Relaxed crystal structures

RaSiO3 (C2/c), relaxed in r2SCAN:
{"group": "C2/c", "cell": {"a": 13.291, "b": 7.691, "c": 11.574, "beta": 111.83}, "sites": [["Ra", "4c", 0.25, 0.25, 0], ["Ra", "8f", 0.0885, 0.2361, 0.499], ["Si", "4e", 0, 0.8158, 0.25], ["Si", "8f", 0.1162, 0.4654, 0.2463], ["O", "4e", 0, 0.3845, 0.25], ["O", "8f", 0.0437, 0.0819, 0.8795], ["O", "8f", 0.0985, 0.3184, 0.7478], ["O", "8f", 0.1231, 0.4148, 0.1157], ["O", "8f", 0.2105, 0.4151, 0.3756]]}

CaSiO3 (C2/c), relaxed in r2SCAN:
{"group": "C2/c", "cell": {"a": 10.134, "b": 9.532, "c": 5.338, "beta": 104.16}, "sites": [["Ca", "4e", 0, 0.9026, 0.25], ["Ca", "4e", 0, 0.3056, 0.25], ["Si", "8f", 0.2882, 0.0901, 0.2502], ["O", "8f", 0.1254, 0.0996, 0.1711], ["O", "8f", 0.3681, 0.2315, 0.3405], ["O", "8f", 0.3435, 0.0189, 1.0056]]}

CaGeO3 (C2/c), relaxed in r2SCAN:
{"group": "C2/c", "cell": {"a": 10.367, "b": 9.645, "c": 5.479, "beta": 101.98}, "sites": [["Ca", "4e", 0, 0.904, 0.25], ["Ca", "4e", 0, 0.3038, 0.25], ["Ge", "8f", 0.2894, 0.0934, 0.2305], ["O", "8f", 0.1194, 0.0996, 0.1558], ["O", "8f", 0.3723, 0.2368, 0.3607], ["O", "8f", 0.3506, 0.0432, 0.9557]]}

SrSiO3 (P-1), relaxed in r2SCAN:
{"group": "P-1", "cell": {"a": 7.299, "b": 7.568, "c": 8.329, "alpha": 103.1, "beta": 95.04, "gamma": 90.3}, "sites": [["Sr", "2i", 0.0304, 0.2467, -0.0043], ["Sr", "2i", 0.2668, 0.9204, 0.6818], ["Sr", "2i", 0.2809, 0.4381, 0.7006], ["Si", "2i", 0.2326, 0.1198, 0.308], ["Si", "2i", 0.2283, 0.5386, 0.3029], ["Si", "2i", 0.4352, 0.7822, 0.1033], ["O", "2i", 0.0375, 0.0499, 0.2054], ["O", "2i", 0.031, 0.5509, 0.2029], ["O", "2i", 0.2449, 0.1371, 0.5027], ["O", "2i", 0.2464, 0.6239, 0.4971], ["O", "2i", 0.2807, 0.3203, 0.2678], ["O", "2i", 0.3071, 0.7423, 0.9318], ["O", "2i", 0.3439, 0.2205, 0.8913], ["O", "2i", 0.3858, 0.6307, 0.213], ["O", "2i", 0.3935, 0.9847, 0.2229]]}
